Relaxed structures: P63/mmc Na3As(0001) on P63/mmc BN(0001)

1 cell of Na3As(0001) on 4 of BN(0001), with [2-1-10] along [11-20]; the film is strained by −0.1% and −0.1% in the plane and +0.0% along its normal. The learned potential PET-MAD placed the film on the substrate, for up to three pairs of terminations. DFT then relaxed up to 6 Å on each side of the interface, with the rest of the substrate held and the rest of the film rigid, and the same atoms of each slab alone.

The interface (5 As, 24 B, 24 N and 15 Na atoms), relaxed in r2SCAN+rVV10:
68
Lattice="5.0046 0 0 -2.5023 4.3341 0 0 0 53.76" pbc="T T F"
N 1.268 0.723 6.912
N 3.77 0.723 6.912
B 0.017 1.445 6.912
B 2.519 1.445 6.912
N 0.016 2.89 6.912
N 2.519 2.89 6.912
B -1.234 3.612 6.912
B 1.268 3.612 6.912
B 1.242 0.713 10.235
B 3.744 0.713 10.235
N -0.01 1.436 10.235
N 2.493 1.436 10.235
B -0.01 2.88 10.235
B 2.493 2.88 10.235
N -1.261 3.603 10.235
N 1.241 3.603 10.235
N 1.251 0.722 13.604
N 3.753 0.722 13.604
B 0 1.445 13.604
B 2.502 1.445 13.604
N 0 2.889 13.604
N 2.502 2.889 13.604
B -1.251 3.612 13.604
B 1.251 3.612 13.604
B 1.251 0.722 16.839
B 3.753 0.722 16.839
N 0 1.445 16.839
N 2.502 1.445 16.839
B 0 2.889 16.839
B 2.502 2.889 16.839
N -1.251 3.612 16.839
N 1.251 3.612 16.839
N 1.266 0.746 20.141
N 3.769 0.746 20.142
B 0.015 1.468 20.141
B 2.517 1.468 20.14
N 0.015 2.913 20.141
N 2.517 2.913 20.141
B -1.236 3.635 20.141
B 1.266 3.635 20.14
B 1.28 0.768 23.409
B 3.788 0.77 23.409
N 0.032 1.491 23.403
N 2.534 1.489 23.436
B 0.031 2.934 23.409
N -1.218 3.658 23.41
N 1.281 3.659 23.435
B 2.535 2.937 23.453
Na 2.787 0.203 26.211
Na 0.292 1.649 27.631
As 2.79 3.093 27.556
Na 2.806 0.213 29.14
Na 2.809 3.104 30.541
As 2.811 0.218 32.075
Na 0.309 1.663 32.075
Na 2.811 3.108 33.585
Na 2.811 0.218 35.03
Na 0.309 1.663 36.541
As 2.811 3.108 36.541
Na 2.811 0.218 38.051
Na 2.811 3.108 39.496
As 2.811 0.218 41.006
Na 0.309 1.663 41.006
Na 2.798 3.106 42.525
Na 2.805 0.214 43.944
Na 0.31 1.661 45.431
As 2.811 3.106 45.511
Na 2.813 0.22 46.941

The strained slab of P63/mmc Na3As(0001) alone (5 As and 15 Na atoms), relaxed in r2SCAN+rVV10:
20
Lattice="5.0046 0 0 -2.5023 4.3341 0 0 0 34.56" pbc="T T F"
Na 2.849 0.241 6.881
As 2.836 3.114 8.319
Na 0.339 1.67 8.416
Na 2.843 0.226 9.871
Na 2.832 3.112 11.301
As 2.831 0.233 12.813
Na 0.329 1.678 12.813
Na 2.832 3.122 14.323
Na 2.831 0.233 15.768
Na 0.329 1.678 17.278
As 2.832 3.122 17.278
Na 2.831 0.233 18.789
Na 2.832 3.122 20.234
As 2.831 0.233 21.744
Na 0.329 1.678 21.744
Na 2.819 3.121 23.263
Na 2.826 0.229 24.682
Na 0.331 1.676 26.169
As 2.832 3.12 26.249
Na 2.833 0.234 27.679
